Relaxed surfaces of KGdO2 (R-3m)

Miller indices refer to the conventional cell with roughly a = 3.5 Å, c = 18.6 Å. A slab's termination, or an adsorbate's site, needn't be the most stable one. Unless it was free, the lattice is the bulk crystal's, which may come from another functional.

A (10-14) slab (10 Gd, 10 K and 20 O atoms), relaxed in r2SCAN:
40
Lattice="7.0343 0 0 3.5171 7.4184 0 0 0 26.1715" pbc="T T F"
K 3.515 4.077 7.792
K 7.032 4.077 7.792
O 5.273 6.306 7.936
O 8.79 6.306 7.936
Gd 3.515 0.302 8.116
Gd 7.032 0.302 8.116
O 1.755 1.894 8.209
O 5.272 1.894 8.209
O 3.516 0.514 10.321
O 7.034 0.514 10.321
Gd 1.757 2.097 10.507
Gd 5.274 2.097 10.507
K 5.274 5.735 10.557
K 8.792 5.735 10.557
O 3.515 3.594 10.739
O 7.032 3.594 10.739
O 1.759 2.18 12.859
O 5.276 2.18 12.859
K 0 0 13.086
K 3.517 0 13.086
Gd 3.517 3.709 13.086
Gd 7.034 3.709 13.086
O 5.275 5.239 13.312
O 8.792 5.239 13.312
O 3.519 3.824 15.432
O 7.036 3.824 15.432
K 1.76 1.683 15.615
K 5.277 1.683 15.615
Gd 5.277 5.322 15.665
Gd 8.794 5.322 15.665
O 3.518 6.904 15.85
O 7.035 6.904 15.85
O 5.279 5.524 17.962
O 8.796 5.524 17.962
Gd 3.52 7.117 18.055
Gd 7.037 7.117 18.055
O 1.761 1.112 18.236
O 5.278 1.112 18.236
K 3.519 3.341 18.379
K 7.037 3.341 18.379

A (10-17) slab (12 Gd, 12 K and 24 O atoms), relaxed in r2SCAN:
48
Lattice="7.0343 0 0 -1.7586 9.4366 0 0 0 27.5827" pbc="T T F"
K 5.276 8.95 7.67
O -0.079 7.283 8.62
O 3.597 7.28 8.619
Gd 1.759 5.842 8.911
Gd 5.277 5.731 9.036
O 0.038 4.349 9.172
O 3.48 4.363 9.193
K 1.789 2.337 9.705
K 5.234 2.296 9.719
O -0.005 0.28 10.462
O 3.522 0.289 10.595
Gd 0.011 8.216 10.723
Gd 3.508 8.209 10.727
O 1.756 6.643 10.975
O 5.279 6.623 11.058
K 0.022 4.586 11.864
K 3.495 4.593 11.875
O 1.756 2.557 12.571
O 5.278 2.57 12.595
Gd 0 1.036 12.756
Gd 3.517 1.032 12.771
O -0.009 8.931 12.959
O 3.527 8.929 12.961
K 1.759 6.883 13.791
K 5.276 6.883 13.791
O -0.009 4.835 14.622
O 3.526 4.833 14.624
Gd 1.759 3.295 14.811
Gd 5.276 3.292 14.826
O -0.002 1.758 14.988
O 3.52 1.771 15.011
K 0.022 9.172 15.707
K 3.495 9.179 15.718
O 5.273 7.141 16.525
O 1.761 7.12 16.608
Gd 3.506 5.547 16.86
Gd 0.009 5.555 16.855
O 1.753 4.037 16.987
O 5.28 4.047 17.121
K 0.042 2.032 17.862
K 3.487 1.991 17.876
O 0.037 9.4 18.391
O 3.478 9.414 18.411
Gd 5.273 8.032 18.547
Gd 1.758 7.922 18.671
O -0.081 6.483 18.964
O 3.595 6.48 18.963
K 5.274 4.812 19.911
